Relaxed structures: β-Al1.25In0.25Ga0.5O3/β-Al1.5In0.5O3 on β-Ga2O3(001)

Each layer is strained to the substrate's lattice, and an alloy is one ordered cell. In a superlattice, the layers' middles were held while the interfaces relaxed.

A superlattice of the two layers (Al27Ga5In8O60), relaxed in r2SCAN:
100
Lattice="12.254 0 0 0 3.039 0 5.7762 0 28.0846" pbc="T T T"
O 8.126 1.52 0.464
O 1.709 0 0.59
Al 10.981 0 1.189
Ga 4.606 1.52 1.155
O 5.615 0 1.371
O 11.861 1.52 1.457
Al 1.439 1.52 1.718
In 7.716 0 1.797
O 3.249 1.52 2.407
O 9.767 0 2.544
O 1.303 0 3.151
O 7.616 1.52 3.325
Al 3.123 0 3.742
Al 9.554 1.52 3.941
O 5.025 0 4.021
O 11.409 1.52 4.215
Ga 6.042 1.52 4.334
Al 12.295 0 4.461
O 2.869 1.52 4.843
O 9.286 0 5.049
O 6.718 1.52 6.005
O 12.681 0 6.199
Ga 3.238 1.52 6.631
Al 9.653 0 6.786
O 4.232 0 6.926
O 10.544 1.52 7.042
In 6.339 0 7.348
Al 12.374 1.52 7.33
O 1.929 1.52 7.965
O 8.41 0 8.104
O 12.225 0 8.731
O 6.269 1.52 8.884
Al 14.058 0 9.309
Al 8.198 1.52 9.508
O 3.688 0 9.599
O 10.063 1.52 9.777
Ga 4.705 1.52 9.912
Al 10.942 0 10.019
O 13.794 1.52 10.397
O 7.921 0 10.607
O 5.335 1.52 11.604
O 11.301 0 11.747
Ga 14.21 1.52 12.153
Al 8.287 0 12.345
O 2.904 0 12.544
O 9.163 1.52 12.577
Al 10.981 1.52 12.864
In 5.013 0 12.966
O 12.84 1.52 13.394
O 7.072 0 13.68
O 10.779 0 14.245
O 5.001 1.52 14.52
In 12.877 0 14.919
Al 6.867 1.52 15.1
O 15.007 0 15.322
O 8.697 1.52 15.351
Al 9.575 0 15.59
Al 3.619 1.52 15.629
O 6.593 0 16.218
O 12.481 1.52 16.252
O 9.96 0 17.323
O 4.083 1.52 17.288
Al 12.964 1.52 17.899
Al 6.978 0 17.96
O 13.826 0 18.204
O 7.856 1.52 18.187
Al 9.688 1.52 18.436
In 15.966 0 18.638
O 11.578 1.52 18.994
O 5.789 0 19.325
O 9.504 0 19.853
O 15.969 1.52 20.185
In 11.58 0 20.54
Al 5.604 1.52 20.743
O 13.721 0 20.975
O 7.437 1.52 20.992
Al 8.314 0 21.227
Al 14.586 1.52 21.294
O 5.339 0 21.872
O 11.23 1.52 21.895
O 15.07 1.52 22.947
O 8.706 0 22.97
Al 11.714 1.52 23.548
Al 5.731 0 23.615
O 6.605 1.52 23.847
O 12.583 0 23.864
Al 8.436 1.52 24.102
In 14.727 0 24.298
O 10.334 1.52 24.657
O 16.807 0 24.995
O 8.251 0 25.5
O 14.731 1.52 25.834
In 10.326 0 26.199
Al 16.638 1.52 26.404
O 12.461 0 26.63
O 6.22 1.52 26.68
Al 7.105 0 26.915
Al 13.341 1.52 26.928
O 16.379 0 27.534
O 9.833 1.52 27.518
